Relaxed crystal structures

CuCrAs2Se6 (C2), relaxed in r2SCAN+rVV10:
{"group": "C2", "cell": {"a": 6.307, "b": 11.038, "c": 6.968, "beta": 107.11}, "sites": [["Cu", "2a", 0, 0, 0], ["Cr", "2a", 0, 0.6285, 0], ["As", "4c", 0.0596, 0.2972, 0.1813], ["Se", "4c", 0.2197, 0.7856, 0.2492], ["Se", "4c", 0.2548, 0.4817, 0.2441], ["Se", "4c", 0.222, 0.6203, 0.7496]]}

CuCrAs2S6 (C2), relaxed in r2SCAN+rVV10:
{"group": "C2", "cell": {"a": 5.989, "b": 10.497, "c": 6.668, "beta": 107.29}, "sites": [["Cu", "2a", 0, 0, 0], ["Cr", "2a", 0, 0.6269, 0], ["As", "4c", 0.0634, 0.2959, 0.1869], ["S", "4c", 0.2286, 0.7838, 0.2504], ["S", "4c", 0.2544, 0.4767, 0.2426], ["S", "4c", 0.2237, 0.6217, 0.751]]}

CuCrP2Te6 (C2), relaxed in r2SCAN+rVV10:
{"group": "C2", "cell": {"a": 6.743, "b": 11.664, "c": 7.382, "beta": 107.25}, "sites": [["Cu", "2a", 0, 0, 0], ["Cr", "2a", 0, 0.6564, 0], ["P", "4c", 0.0506, 0.3235, 0.1573], ["Te", "4c", 0.2252, 0.8166, 0.2446], ["Te", "4c", 0.2463, 0.5039, 0.2455], ["Te", "4c", 0.2332, 0.6497, 0.7558]]}

CuCrP2S6 (C2), relaxed in r2SCAN+rVV10:
{"group": "C2", "cell": {"a": 5.87, "b": 10.171, "c": 6.669, "beta": 106.9}, "sites": [["Cu", "2a", 0, 0, 0], ["Cr", "2a", 0, 0.6613, 0], ["P", "4c", 0.0566, 0.3285, 0.1704], ["S", "4c", 0.2432, 0.8221, 0.2431], ["S", "4c", 0.2397, 0.5, 0.2447], ["S", "4c", 0.2413, 0.6631, 0.7562]]}

MgPTe3 (C2/m), relaxed in r2SCAN+rVV10:
{"group": "C2/m", "cell": {"a": 6.957, "b": 12.052, "c": 7.622, "beta": 107.27}, "sites": [["Mg", "4g", 0, 0.3332, 0], ["P", "4i", 0.0501, 0, 0.1548], ["Te", "4i", 0.7465, 0, 0.2532], ["Te", "8j", 0.2501, 0.1678, 0.2536]]}

Mg2P2Se6 (C2/m), relaxed in r2SCAN+rVV10:
{"group": "C2/m", "cell": {"a": 6.389, "b": 11.071, "c": 7.127, "beta": 106.97}, "sites": [["Mg", "4g", 0, 0.3329, 0], ["P", "4i", 0.0531, 0, 0.1629], ["Se", "4i", 0.7513, 0, 0.2505], ["Se", "8j", 0.2468, 0.165, 0.2519]]}

MgAsSe3 (C2/m), relaxed in r2SCAN+rVV10:
{"group": "C2/m", "cell": {"a": 6.493, "b": 11.256, "c": 7.213, "beta": 107.31}, "sites": [["Mg", "4g", 0, 0.3328, 0], ["As", "4i", 0.059, 0, 0.176], ["Se", "4i", 0.7386, 0, 0.2547], ["Se", "8j", 0.2576, 0.1729, 0.2549]]}

CuCrP2Se6 (C2), relaxed in r2SCAN:
{"group": "C2", "cell": {"a": 6.239, "b": 10.808, "c": 7.212, "beta": 106.32}, "sites": [["Cu", "2a", 0, 0, 0], ["Cr", "2a", 0, 0.6561, 0], ["P", "4c", 0.0512, 0.3233, 0.159], ["Se", "4c", 0.2335, 0.8164, 0.2349], ["Se", "4c", 0.2377, 0.4978, 0.2362], ["Se", "4c", 0.2414, 0.6555, 0.7641]]}
